Relaxed structures from a DFT study of the ligand transfer F* + SiBr4 → Br* + SiFBr3, which hands Br to a top La atom (originally bonded to 9 F) on LaF3(0001)

They can include metastable forms and reference structures, such as a clean host or a free molecule. Learned potentials proposed many of the starting structures, and made any amorphous part.

A slab (Br4F81La27Si), relaxed in r2SCAN+rVV10 with the first 24 atoms held:
113
Lattice="12.3864 0 0 6.1932 10.727 0 0 0 27.5" pbc="T T F"
F 9.851 0.834 6.003
F 6.738 0.966 6.004
F 1.99 1.778 6.003
F 3.66 4.408 6.004
F 12.938 4.535 6
F 8.18 5.353 6.004
F 9.845 7.982 6
F 6.738 8.114 6.003
F 14.376 8.937 6
F 10.323 3.577 6.57
F 16.513 7.152 6.57
F 10.322 10.725 6.57
F 0 0 7.025
F 6.193 3.575 7.03
F 12.386 7.151 7.018
La 8.314 2.275 7.205
La 4.007 2.389 7.205
La 12.455 2.486 7.204
La 14.505 5.848 7.205
La 10.198 5.968 7.205
La 6.259 6.062 7.205
La 8.312 9.424 7.204
La 16.392 9.543 7.204
La 12.455 9.638 7.205
F 8.257 0.002 8.014
F 2.066 3.574 8.014
F 8.256 7.15 8.015
F 2.279 0.903 8.412
F 5.834 1.149 8.415
F 10.466 1.523 8.413
F 8.474 4.477 8.415
F 12.033 4.731 8.408
F 4.271 5.1 8.412
F 14.66 8.055 8.411
F 5.835 8.302 8.41
F 10.467 8.668 8.407
F 8.101 2.148 9.609
F 12.67 2.374 9.605
F 4.005 2.638 9.609
F 14.299 5.722 9.608
F 6.473 5.939 9.607
F 10.195 6.209 9.608
F 8.106 9.296 9.603
F 12.667 9.52 9.608
F 16.383 9.787 9.603
F 4.128 0 10.368
F 10.322 3.574 10.367
F 16.515 7.154 10.368
La 6.185 1.145 10.843
La 2.108 1.212 10.837
La 10.285 1.219 10.839
La 12.378 4.721 10.838
La 4.095 4.8 10.837
La 8.303 4.784 10.845
La 6.187 8.299 10.833
La 10.287 8.371 10.837
La 14.492 8.362 10.84
F 0 0.001 10.903
F 6.194 3.574 10.931
F 12.388 7.151 10.913
F 8.256 0.002 11.282
F 2.069 3.576 11.28
F 8.255 7.15 11.279
F 4.225 2.099 12.068
F 12.096 2.432 12.062
F 8.454 2.602 12.067
F 10.423 5.679 12.068
F 5.91 6.017 12.063
F 14.643 6.187 12.066
F 16.611 9.27 12.054
F 12.1 9.588 12.067
F 8.441 9.761 12.057
F 10.15 8.041 13.24
F 10.179 0.904 13.271
F 6.521 1.215 13.28
F 1.881 1.46 13.264
F 3.993 4.47 13.265
F 12.742 4.764 13.252
F 8.069 5.024 13.274
F 6.5 8.386 13.257
F 14.282 8.64 13.267
F 10.327 3.593 13.682
F 4.127 7.146 13.662
F 10.322 10.718 13.681
La 4.093 2.261 14.472
La 8.388 2.417 14.473
La 12.311 2.486 14.466
La 10.28 5.87 14.487
La 6.105 6.045 14.467
La 14.572 5.97 14.468
La 16.482 9.419 14.458
La 8.363 9.558 14.456
La 12.319 9.631 14.481
F 12.383 0.006 14.738
F 12.398 7.15 14.671
F 6.195 3.569 14.75
F 8.23 7.154 15.019
F 8.267 0.007 15.069
F 2.077 3.568 15.055
F 10.361 8.878 15.635
F 2.549 0.846 15.68
F 5.623 0.926 15.7
F 10.381 1.815 15.687
F 8.754 4.429 15.7
F 11.877 4.532 15.665
F 4.18 5.362 15.683
F 14.97 7.991 15.677
F 5.649 8.087 15.674
Br 12.836 8.698 17.809
Br 10.017 6.436 17.922
Br 9.498 9.979 18.506
Si 10.873 8.299 18.745
Br 11.235 7.961 20.884

A slab (Br4F81La27Si), relaxed in r2SCAN+rVV10 with the first 24 atoms held:
113
Lattice="12.3864 0 0 6.1932 10.727 0 0 0 27.5" pbc="T T F"
F 9.851 0.834 6.003
F 6.738 0.966 6.004
F 1.99 1.778 6.003
F 3.66 4.408 6.004
F 12.938 4.535 6
F 8.18 5.353 6.004
F 9.845 7.982 6
F 6.738 8.114 6.003
F 14.376 8.937 6
F 10.323 3.577 6.57
F 16.513 7.152 6.57
F 10.322 10.725 6.57
F 0 0 7.025
F 6.193 3.575 7.03
F 12.386 7.151 7.018
La 8.314 2.275 7.205
La 4.007 2.389 7.205
La 12.455 2.486 7.204
La 14.505 5.848 7.205
La 10.198 5.968 7.205
La 6.259 6.062 7.205
La 8.312 9.424 7.204
La 16.392 9.543 7.204
La 12.455 9.638 7.205
F 14.446 3.586 8.01
F 8.268 7.149 8.009
F 14.446 10.72 8.012
F 2.251 0.902 8.399
F 5.829 1.147 8.426
F 10.48 1.492 8.394
F 8.474 4.479 8.413
F 12.028 4.728 8.402
F 4.272 5.09 8.442
F 14.669 8.051 8.406
F 5.847 8.33 8.399
F 10.463 8.685 8.412
F 8.156 2.099 9.591
F 12.651 2.404 9.604
F 3.921 2.607 9.603
F 14.265 5.769 9.631
F 6.5 6.023 9.591
F 10.249 6.218 9.613
F 8.138 9.301 9.607
F 12.643 9.473 9.617
F 16.364 9.749 9.629
F 4.121 0.042 10.436
F 10.295 3.563 10.368
F 4.161 7.122 10.384
F 6.202 3.583 10.606
La 2.074 1.225 10.819
La 6.206 1.169 10.847
La 10.27 1.21 10.808
La 12.345 4.724 10.827
La 8.28 4.801 10.818
La 6.209 8.299 10.821
La 14.513 8.328 10.839
La 10.3 8.4 10.847
F 18.557 10.726 10.772
La 4.097 4.757 10.876
F 12.391 7.146 11.043
F 8.296 7.151 11.229
F 14.432 10.689 11.229
F 14.424 3.618 11.255
F 8.294 2.655 12.048
F 4.366 2.322 12.069
F 12.082 2.401 12.071
F 10.399 5.62 12.069
F 5.937 5.851 12.06
F 14.757 6.204 12.114
F 16.664 9.165 12.133
F 12.062 9.621 12.082
F 8.37 9.789 12.078
F 9.849 0.833 13.134
F 2.016 1.768 13.141
F 6.715 8.055 13.176
F 6.501 1.174 13.284
F 12.689 4.866 13.281
F 8.128 5.055 13.277
F 10.183 8.035 13.286
F 14.234 8.552 13.293
F 4.02 4.599 13.477
F 4.005 0.048 13.694
F 10.344 3.443 13.71
F 12.384 0.043 13.944
F 4.258 7.167 14.002
La 4.041 2.301 14.489
La 8.362 2.334 14.452
La 12.449 2.434 14.483
La 10.318 5.749 14.461
La 6.257 6.019 14.469
La 14.513 6.109 14.5
La 8.248 9.477 14.495
La 12.202 9.634 14.472
La 16.464 9.581 14.522
F 6.207 3.579 14.678
F 12.342 7.161 14.841
F 8.148 0.002 15.108
F 14.467 3.7 15.055
F 8.334 7.056 15.12
F 2.069 0.951 15.523
F 10.531 1.335 15.521
F 6.048 8.653 15.544
F 5.558 0.899 15.67
F 8.776 4.309 15.668
F 11.802 4.412 15.701
F 14.999 8.117 15.712
F 10.273 9.043 15.709
F 4.148 5.273 16.084
Br 4.325 2.868 17.678
Br 6.203 6.157 17.682
Br 14.355 5.792 17.753
Si 4.149 5.109 17.854
Br 4.199 5.224 20.134

A slab (Br4F81La27Si), relaxed in r2SCAN+rVV10 with the first 24 atoms held:
113
Lattice="12.3864 0 0 6.1932 10.727 0 0 0 27.5" pbc="T T F"
F 9.851 0.834 6.003
F 6.738 0.966 6.004
F 1.99 1.778 6.003
F 3.66 4.408 6.004
F 12.938 4.535 6
F 8.18 5.353 6.004
F 9.845 7.982 6
F 6.738 8.114 6.003
F 14.376 8.937 6
F 10.323 3.577 6.57
F 16.513 7.152 6.57
F 10.322 10.725 6.57
F 0 0 7.025
F 6.193 3.575 7.03
F 12.386 7.151 7.018
La 8.314 2.275 7.205
La 4.007 2.389 7.205
La 12.455 2.486 7.204
La 14.505 5.848 7.205
La 10.198 5.968 7.205
La 6.259 6.062 7.205
La 8.312 9.424 7.204
La 16.392 9.543 7.204
La 12.455 9.638 7.205
F 14.45 3.578 8.019
F 8.258 7.153 8.021
F 14.45 10.722 8.018
F 2.277 0.904 8.401
F 5.84 1.147 8.437
F 10.463 1.518 8.408
F 8.476 4.48 8.416
F 12.025 4.717 8.409
F 4.266 5.098 8.408
F 14.667 8.059 8.4
F 5.844 8.306 8.403
F 10.459 8.673 8.402
F 8.105 2.136 9.606
F 12.658 2.35 9.603
F 3.989 2.639 9.606
F 14.269 5.75 9.599
F 6.474 5.944 9.603
F 10.223 6.217 9.606
F 8.102 9.319 9.624
F 12.659 9.482 9.616
F 16.403 9.786 9.607
F 4.147 0.014 10.342
F 4.132 7.146 10.332
F 10.305 3.568 10.374
La 2.118 1.211 10.826
La 10.284 1.216 10.838
La 12.362 4.721 10.839
La 4.089 4.796 10.823
La 8.291 4.782 10.844
La 6.178 8.291 10.828
La 14.498 8.341 10.82
La 10.3 8.388 10.83
La 6.198 1.153 10.888
F 6.181 3.577 10.904
F 12.387 7.153 10.998
F 6.202 10.718 10.971
F 14.444 3.582 11.255
F 8.265 7.163 11.271
F 14.446 10.704 11.292
F 14.68 6.165 12.041
F 4.236 2.083 12.077
F 12.093 2.452 12.057
F 8.377 2.567 12.06
F 10.389 5.664 12.058
F 5.898 6.005 12.056
F 16.586 9.233 12.061
F 12.07 9.653 12.083
F 8.551 9.8 12.098
F 10.163 0.889 13.232
F 1.91 1.539 13.231
F 8.051 5.01 13.25
F 6.551 8.365 13.218
F 14.209 8.52 13.248
F 3.964 4.456 13.251
F 12.698 4.825 13.257
F 10.266 8.052 13.253
F 6.447 1.217 13.435
F 10.313 3.556 13.657
F 4.152 7.164 13.663
F 4.18 0.044 13.889
La 14.582 6.009 14.446
La 4.021 2.345 14.496
La 8.382 2.406 14.495
La 12.313 2.465 14.464
La 10.288 5.831 14.463
La 6.125 6.048 14.468
La 16.483 9.437 14.466
La 8.362 9.545 14.48
La 12.32 9.508 14.494
F 6.187 10.718 14.635
F 6.163 3.565 14.746
F 12.392 7.111 14.802
F 14.425 3.619 15.04
F 8.256 7.137 14.996
F 14.43 10.693 14.971
F 2.403 0.874 15.629
F 10.411 1.717 15.641
F 4.175 5.383 15.645
F 5.704 8.124 15.641
F 8.759 4.471 15.65
F 11.807 4.47 15.674
F 14.961 8.009 15.655
F 10.306 8.861 15.662
F 5.751 0.941 16.084
Br 7.864 2.204 17.69
Br 4.178 2.537 17.705
Br 12.628 9.524 17.714
Si 5.944 1.049 17.847
Br 5.763 0.95 20.117

A slab (BrF80La27), relaxed in r2SCAN+rVV10 with the first 24 atoms held:
108
Lattice="12.3864 0 0 6.1932 10.727 0 0 0 27.5" pbc="T T F"
F 9.851 0.834 6.003
F 6.738 0.966 6.004
F 1.99 1.778 6.003
F 3.66 4.408 6.004
F 12.938 4.535 6
F 8.18 5.353 6.004
F 9.845 7.982 6
F 6.738 8.114 6.003
F 14.376 8.937 6
F 10.323 3.577 6.57
F 16.513 7.152 6.57
F 10.322 10.725 6.57
F 0 0 7.025
F 6.193 3.575 7.03
F 12.386 7.151 7.018
La 8.314 2.275 7.205
La 4.007 2.389 7.205
La 12.455 2.486 7.204
La 14.505 5.848 7.205
La 10.198 5.968 7.205
La 6.259 6.062 7.205
La 8.312 9.424 7.204
La 16.392 9.543 7.204
La 12.455 9.638 7.205
F 14.446 3.571 8.009
F 8.254 7.158 8.011
F 14.457 10.725 8.004
F 2.274 0.892 8.406
F 5.844 1.169 8.427
F 10.469 1.521 8.411
F 8.453 4.47 8.408
F 12.023 4.727 8.419
F 4.283 5.083 8.398
F 14.66 8.055 8.409
F 5.836 8.315 8.415
F 10.471 8.67 8.417
F 8.145 2.113 9.618
F 12.65 2.343 9.61
F 3.958 2.612 9.606
F 14.321 5.7 9.584
F 6.471 5.982 9.606
F 10.148 6.198 9.597
F 8.103 9.319 9.632
F 12.691 9.567 9.607
F 16.39 9.787 9.62
F 10.309 3.588 10.408
F 16.507 7.139 10.373
F 10.349 10.724 10.39
La 2.117 1.196 10.831
La 10.29 1.229 10.844
F 6.185 3.57 10.754
La 12.388 4.729 10.842
La 4.081 4.778 10.806
La 8.281 4.793 10.828
F 12.383 7.158 10.758
La 6.174 8.287 10.844
La 10.284 8.361 10.839
La 14.486 8.362 10.827
La 6.215 1.147 10.87
F 6.195 10.716 10.97
F 14.431 3.554 11.23
F 8.25 7.177 11.259
F 14.473 10.715 11.319
F 14.546 6.192 12.024
F 4.283 2.11 12.087
F 12.073 2.451 12.071
F 8.346 2.618 12.088
F 10.49 5.758 12.055
F 5.892 5.935 12.075
F 16.613 9.209 12.08
F 12.114 9.522 12.067
F 8.517 9.804 12.117
F 3.698 4.434 13.157
F 8.168 5.274 13.176
F 10.206 0.893 13.274
F 6.593 1.024 13.329
F 1.889 1.532 13.262
F 12.687 4.762 13.293
F 10.203 8.09 13.297
F 6.556 8.348 13.278
F 14.279 8.516 13.277
F 10.232 3.577 13.681
F 4.179 7.063 13.692
F 4.21 0.093 13.843
F 6.171 3.574 14.18
La 14.571 5.965 14.433
La 8.324 2.319 14.513
La 3.974 2.431 14.483
La 12.236 2.466 14.473
La 10.243 5.847 14.459
La 6.229 6.014 14.492
La 16.528 9.349 14.469
La 12.348 9.544 14.461
La 8.427 9.602 14.51
F 12.384 7.11 14.728
F 6.2 10.707 14.739
F 14.53 10.589 15.012
F 14.33 3.608 15.127
F 8.304 7.22 15.117
F 4.268 5.046 15.537
F 8.432 4.494 15.557
F 2.497 0.909 15.686
F 10.338 1.793 15.707
F 11.683 4.475 15.704
F 15.002 7.901 15.693
F 5.657 8.015 15.708
F 10.429 8.959 15.714
Br 5.982 1.303 16.511
